Relaxed structures from a DFT study of phenol adsorbed on bare Cu(111)

They can include metastable forms and reference structures, such as a clean host or a free molecule. Learned potentials proposed many of the starting structures, and made any amorphous part.

A slab (C6Cu64H6O), relaxed in r2SCAN+rVV10 with the first 32 atoms held:
77
Lattice="10.07 0 0 -5.035 8.7209 0 0 0 27" pbc="T T F"
Cu 0 1.454 5
Cu 2.518 1.454 5
Cu 5.035 1.454 5
Cu 7.553 1.454 5
Cu -1.259 3.634 5
Cu 1.259 3.634 5
Cu 3.776 3.634 5
Cu 6.294 3.634 5
Cu -2.518 5.814 5
Cu 0 5.814 5
Cu 2.518 5.814 5
Cu 5.035 5.814 5
Cu -3.776 7.994 5
Cu -1.259 7.994 5
Cu 1.259 7.994 5
Cu 3.776 7.994 5
Cu 1.259 0.727 7.056
Cu 3.776 0.727 7.056
Cu 6.294 0.727 7.056
Cu 8.811 0.727 7.056
Cu 0 2.907 7.056
Cu 2.518 2.907 7.056
Cu 5.035 2.907 7.056
Cu 7.553 2.907 7.056
Cu -1.259 5.087 7.056
Cu 1.259 5.087 7.056
Cu 3.776 5.087 7.056
Cu 6.294 5.087 7.056
Cu -2.518 7.267 7.056
Cu 0 7.267 7.056
Cu 2.518 7.267 7.056
Cu 5.035 7.267 7.056
Cu 2.478 0.024 9.104
Cu 4.997 0.027 9.102
Cu 7.516 0.019 9.089
Cu 10.029 0.02 9.094
Cu 1.225 2.198 9.101
Cu 6.251 2.197 9.1
Cu 8.774 2.204 9.084
Cu -0.038 4.381 9.088
Cu 2.486 4.377 9.108
Cu 4.989 4.378 9.107
Cu 7.515 4.38 9.089
Cu -1.296 6.558 9.088
Cu 1.218 6.557 9.082
Cu 3.736 6.562 9.094
Cu 6.259 6.559 9.089
Cu 3.739 2.203 9.151
Cu -0.067 1.476 11.118
Cu 7.523 1.473 11.111
Cu -1.308 3.66 11.127
Cu 1.193 3.667 11.111
Cu 6.26 3.668 11.108
Cu -2.566 5.835 11.124
Cu -0.045 5.838 11.126
Cu 2.46 5.859 11.12
Cu 4.988 5.858 11.113
Cu -3.839 8.011 11.116
Cu -1.309 7.997 11.105
Cu 1.221 8.005 11.115
Cu 3.724 8.02 11.136
Cu 2.438 1.463 11.157
Cu 5.019 1.461 11.162
Cu 3.724 3.687 11.185
C 4.927 2.931 13.715
H 5.834 3.528 13.711
C 3.677 3.557 13.723
H -0.276 7.801 13.674
C 3.863 0.764 13.85
H 6 1.058 13.816
C 2.605 1.381 13.846
C 5.028 1.536 13.761
C 2.521 2.771 13.799
H 1.546 3.246 13.837
H 3.609 4.638 13.755
H 1.718 0.765 13.936
O -1.146 8.138 13.944

A slab (C6Cu64H6O), relaxed in r2SCAN+rVV10 with the first 32 atoms held:
77
Lattice="10.07 0 0 -5.035 8.7209 0 0 0 27" pbc="T T F"
Cu 0 1.454 5
Cu 2.518 1.454 5
Cu 5.035 1.454 5
Cu 7.553 1.454 5
Cu -1.259 3.634 5
Cu 1.259 3.634 5
Cu 3.776 3.634 5
Cu 6.294 3.634 5
Cu -2.518 5.814 5
Cu 0 5.814 5
Cu 2.518 5.814 5
Cu 5.035 5.814 5
Cu -3.776 7.994 5
Cu -1.259 7.994 5
Cu 1.259 7.994 5
Cu 3.776 7.994 5
Cu 1.259 0.727 7.056
Cu 3.776 0.727 7.056
Cu 6.294 0.727 7.056
Cu 8.811 0.727 7.056
Cu 0 2.907 7.056
Cu 2.518 2.907 7.056
Cu 5.035 2.907 7.056
Cu 7.553 2.907 7.056
Cu -1.259 5.087 7.056
Cu 1.259 5.087 7.056
Cu 3.776 5.087 7.056
Cu 6.294 5.087 7.056
Cu -2.518 7.267 7.056
Cu 0 7.267 7.056
Cu 2.518 7.267 7.056
Cu 5.035 7.267 7.056
Cu 2.478 0.014 9.121
Cu 4.995 0.022 9.099
Cu 7.517 0.026 9.083
Cu 10.037 0.018 9.106
Cu 1.221 2.201 9.091
Cu 3.739 2.201 9.095
Cu 6.261 2.201 9.086
Cu 8.771 2.2 9.084
Cu -0.037 4.38 9.09
Cu 2.481 4.383 9.098
Cu 4.999 4.384 9.095
Cu 7.514 4.385 9.099
Cu -1.301 6.567 9.118
Cu 1.224 6.562 9.088
Cu 3.74 6.564 9.092
Cu 6.26 6.571 9.12
Cu -0.06 1.498 11.112
Cu 2.469 1.504 11.111
Cu 4.999 1.495 11.11
Cu 7.504 1.481 11.127
Cu -1.304 3.65 11.115
Cu 1.213 3.661 11.131
Cu 3.727 3.665 11.136
Cu 6.242 3.652 11.119
Cu -2.567 5.817 11.145
Cu -0.026 5.827 11.107
Cu 2.47 5.844 11.135
Cu 4.968 5.833 11.117
Cu 1.227 8.021 11.115
Cu 3.709 8.023 11.121
Cu -3.85 8.036 11.177
Cu -1.279 8.037 11.156
C 2.489 0.046 13.736
H 2.475 1.132 13.716
H 0.604 6.553 13.699
C -3.709 6.657 13.844
C -3.747 8.053 13.755
C -1.319 8.1 13.784
H -4.695 8.579 13.775
H -0.391 8.661 13.825
C -2.494 5.978 13.895
H 5.435 6.093 13.883
C -1.296 6.703 13.884
H -2.453 4.899 13.985
O -0.146 6 13.971

A slab (C6Cu64H6O), relaxed in r2SCAN+rVV10 with the first 32 atoms held:
77
Lattice="10.07 0 0 -5.035 8.7209 0 0 0 27" pbc="T T F"
Cu 0 1.454 5
Cu 2.518 1.454 5
Cu 5.035 1.454 5
Cu 7.553 1.454 5
Cu -1.259 3.634 5
Cu 1.259 3.634 5
Cu 3.776 3.634 5
Cu 6.294 3.634 5
Cu -2.518 5.814 5
Cu 0 5.814 5
Cu 2.518 5.814 5
Cu 5.035 5.814 5
Cu -3.776 7.994 5
Cu -1.259 7.994 5
Cu 1.259 7.994 5
Cu 3.776 7.994 5
Cu 1.259 0.727 7.056
Cu 3.776 0.727 7.056
Cu 6.294 0.727 7.056
Cu 8.811 0.727 7.056
Cu 0 2.907 7.056
Cu 2.518 2.907 7.056
Cu 5.035 2.907 7.056
Cu 7.553 2.907 7.056
Cu -1.259 5.087 7.056
Cu 1.259 5.087 7.056
Cu 3.776 5.087 7.056
Cu 6.294 5.087 7.056
Cu -2.518 7.267 7.056
Cu 0 7.267 7.056
Cu 2.518 7.267 7.056
Cu 5.035 7.267 7.056
Cu 2.475 0.027 9.117
Cu 4.998 0.022 9.089
Cu 7.514 0.024 9.092
Cu 10.035 0.031 9.12
Cu 1.217 2.195 9.121
Cu 3.735 2.203 9.099
Cu 6.256 2.207 9.083
Cu 8.777 2.2 9.106
Cu -0.039 4.382 9.091
Cu 2.479 4.382 9.095
Cu 5 4.383 9.086
Cu 7.51 4.382 9.083
Cu -1.297 6.562 9.091
Cu 1.22 6.565 9.098
Cu 3.739 6.565 9.096
Cu 6.254 6.567 9.099
Cu 5 1.482 11.116
Cu 7.481 1.484 11.119
Cu -1.323 3.681 11.11
Cu 1.207 3.686 11.111
Cu 3.738 3.676 11.111
Cu 6.243 3.663 11.127
Cu -2.566 5.834 11.116
Cu -0.048 5.843 11.131
Cu 2.466 5.846 11.135
Cu 4.981 5.835 11.119
Cu -3.828 8.001 11.145
Cu -1.288 8.01 11.11
Cu 1.209 8.025 11.135
Cu 3.707 8.015 11.116
Cu -0.079 1.498 11.176
Cu 2.493 1.498 11.154
H 4.347 0.08 13.706
C -0.023 1.525 13.749
C 1.169 2.254 13.733
H 1.141 3.34 13.711
C 0.033 0.129 13.841
C 2.404 1.603 13.786
H -0.977 2.038 13.765
H 3.325 2.176 13.829
C 2.444 0.207 13.888
C -3.779 8.187 13.898
H 4.149 8.275 13.879
H -3.724 7.109 13.99
O -1.431 8.239 13.979

A slab (C6Cu64H6O), relaxed in rev-vdW-DF2 with the first 32 atoms held:
77
Lattice="10.204 0 0 -5.102 8.8369 0 0 0 27.3591" pbc="T T F"
Cu 0 1.473 5.066
Cu 2.551 1.473 5.066
Cu 5.102 1.473 5.066
Cu 7.653 1.473 5.066
Cu -1.276 3.682 5.066
Cu 1.276 3.682 5.066
Cu 3.826 3.682 5.066
Cu 6.378 3.682 5.066
Cu -2.551 5.891 5.066
Cu 0 5.891 5.066
Cu 2.551 5.891 5.066
Cu 5.102 5.891 5.066
Cu -3.826 8.1 5.066
Cu -1.276 8.1 5.066
Cu 1.276 8.1 5.066
Cu 3.826 8.1 5.066
Cu 1.276 0.737 7.15
Cu 3.826 0.737 7.15
Cu 6.378 0.737 7.15
Cu 8.928 0.737 7.15
Cu 0 2.946 7.15
Cu 2.551 2.946 7.15
Cu 5.102 2.946 7.15
Cu 7.653 2.946 7.15
Cu -1.276 5.155 7.15
Cu 1.276 5.155 7.15
Cu 3.826 5.155 7.15
Cu 6.378 5.155 7.15
Cu -2.551 7.364 7.15
Cu 0 7.364 7.15
Cu 2.552 7.364 7.15
Cu 5.102 7.364 7.15
Cu 2.516 0.019 9.22
Cu 5.068 0.022 9.218
Cu 7.62 0.018 9.209
Cu 10.168 0.018 9.214
Cu 1.243 2.226 9.217
Cu 3.792 2.229 9.247
Cu 6.341 2.226 9.216
Cu 8.895 2.23 9.207
Cu -0.035 4.437 9.21
Cu 2.519 4.436 9.221
Cu 5.063 4.436 9.22
Cu 7.62 4.437 9.21
Cu -1.309 6.644 9.211
Cu 1.24 6.643 9.205
Cu 3.79 6.647 9.215
Cu 6.345 6.644 9.211
Cu -0.053 1.493 11.271
Cu 2.491 1.485 11.29
Cu 5.08 1.486 11.291
Cu 7.623 1.491 11.266
Cu -1.317 3.704 11.277
Cu 1.223 3.708 11.263
Cu 3.78 3.722 11.302
Cu 6.345 3.711 11.257
Cu -2.593 5.91 11.275
Cu -0.038 5.91 11.276
Cu 2.503 5.925 11.274
Cu 5.06 5.924 11.269
Cu -3.878 8.117 11.269
Cu -1.317 8.105 11.262
Cu 1.243 8.113 11.265
Cu 3.782 8.123 11.285
H -0.092 7.971 13.929
H 6.13 1.185 14.108
C 5.123 1.61 14.104
C 4.941 2.999 14.104
C 3.656 3.55 14.145
H 5.816 3.653 14.085
C 4.004 0.766 14.17
C 2.711 1.31 14.208
C 2.545 2.696 14.206
H 1.538 3.116 14.25
H 3.521 4.632 14.17
O -0.996 8.244 14.192
H 1.855 0.635 14.266

A slab (C6Cu64H6O), relaxed in vdW-DF2 with the first 32 atoms held:
77
Lattice="10.6168 0 0 -5.3084 9.1944 0 0 0 28.4661" pbc="T T F"
Cu 0 1.533 5.271
Cu 2.655 1.533 5.271
Cu 5.308 1.533 5.271
Cu 7.963 1.533 5.271
Cu -1.327 3.831 5.271
Cu 1.327 3.831 5.271
Cu 3.981 3.831 5.271
Cu 6.636 3.831 5.271
Cu -2.655 6.13 5.271
Cu 0 6.13 5.271
Cu 2.655 6.13 5.271
Cu 5.308 6.13 5.271
Cu -3.981 8.428 5.271
Cu -1.327 8.428 5.271
Cu 1.327 8.428 5.271
Cu 3.981 8.428 5.271
Cu 1.327 0.766 7.439
Cu 3.981 0.766 7.439
Cu 6.636 0.766 7.439
Cu 9.289 0.766 7.439
Cu 0 3.065 7.439
Cu 2.655 3.065 7.439
Cu 5.308 3.065 7.439
Cu 7.963 3.065 7.439
Cu -1.327 5.363 7.439
Cu 1.327 5.363 7.439
Cu 3.981 5.363 7.439
Cu 6.636 5.363 7.439
Cu -2.655 7.662 7.439
Cu 0 7.662 7.439
Cu 2.655 7.662 7.439
Cu 5.308 7.662 7.439
Cu 2.631 0.01 9.591
Cu 5.284 0.011 9.588
Cu 7.94 0.012 9.585
Cu 10.591 0.012 9.587
Cu 1.301 2.311 9.587
Cu 3.956 2.312 9.595
Cu 6.613 2.311 9.585
Cu 9.265 2.312 9.585
Cu -0.025 4.609 9.585
Cu 2.629 4.611 9.588
Cu 5.284 4.61 9.588
Cu 7.941 4.609 9.586
Cu -1.351 6.905 9.588
Cu 1.303 6.907 9.583
Cu 3.956 6.909 9.59
Cu 6.612 6.906 9.587
Cu -0.032 1.543 11.74
Cu 2.619 1.54 11.733
Cu 5.292 1.544 11.729
Cu 7.941 1.543 11.742
Cu -1.351 3.841 11.747
Cu 1.298 3.844 11.737
Cu 6.615 3.845 11.735
Cu 3.955 3.853 11.737
Cu -2.679 6.137 11.743
Cu -0.02 6.137 11.744
Cu 2.627 6.145 11.747
Cu 5.283 6.144 11.743
Cu -4.012 8.436 11.736
Cu -1.349 8.427 11.739
Cu 1.308 8.436 11.738
Cu 3.954 8.441 11.749
H -0.156 8.379 14.78
O -1.095 8.597 14.911
C 4.064 0.778 15.04
H 6.168 1.269 15.039
H 1.924 0.573 15.068
C 2.752 1.27 15.105
C 5.156 1.656 15.085
C 2.54 2.647 15.22
C 4.929 3.034 15.2
H 5.774 3.711 15.231
H 1.526 3.026 15.266
C 3.624 3.536 15.264
H 3.453 4.602 15.348
